Crystal record: Sc2CoSiP4 (P-6m2)

This crystal was derived from Sc2CuSiN4 (P-6m2; itself a randomly generated crystal) by replacing Cu by Co, then replacing N by P.

How was it computed?
The geometry is from PBEsol (VASP, 520 eV cutoff) under symmetry constraints. Values from the machine-learned potential PET-OMat-S follow a separate relaxation.

Computing times, on virtual CPUs of a shared server
Method | k-points | One run
PBEsol (VASP) | 11×11×3 | 67 s on 8 CPUs
TPSS (VASP) | 11×11×3 | 29 min on 2 CPUs
PET-OMat-S | n/a | under 1 s on 1 CPU
One run is the wall time to compute the 8-atom cell from scratch, at fixed geometry with those k-points, plus any analysis of its bands, orbitals and charges, which differs between methods.

A machine-learned potential finds that this structure, once disturbed, distorts and gains at least 382 meV per atom. The density of states is a broadened average over interpolated bands, and can be 20% or more from the value at the Fermi level itself. The properties listed below are for a state with no moment on Co. The formation energy's elemental references include orthorhombic P.

What does the calculation predict?
Formation energy (eV/atom): PBEsol gives −0.216, PET-OMat-S gives −0.261
Volume per atom (Å³): PBEsol gives 19.53, PET-OMat-S gives 20.34
Density of states at E_F (states/eV per atom): PBEsol gives 0.83

It has no band gap in PBEsol, and the states at the Fermi level are mainly Co d, P p and Sc d.

What is known of its stability?
At 0 K, PET-OMat-S finds it unstable, with imaginary vibration at the zone centre (down to 152i cm⁻¹).

Where are the atoms?
data_Sc2CoSiP4
_symmetry_space_group_name_H-M 'P-6m2'
_symmetry_Int_Tables_number 187
_cell_length_a 3.822
_cell_length_b 3.822
_cell_length_c 12.351
_cell_angle_alpha 90
_cell_angle_beta 90
_cell_angle_gamma 120
loop_
_atom_site_label
_atom_site_fract_x
_atom_site_fract_y
_atom_site_fract_z
P1 0 0 0
P2 0.6667 0.3333 0.1949
P3 0.3333 0.6667 0.5
Si1 0.6667 0.3333 0
Sc1 0.3333 0.6667 0.2935
Co1 0.6667 0.3333 0.5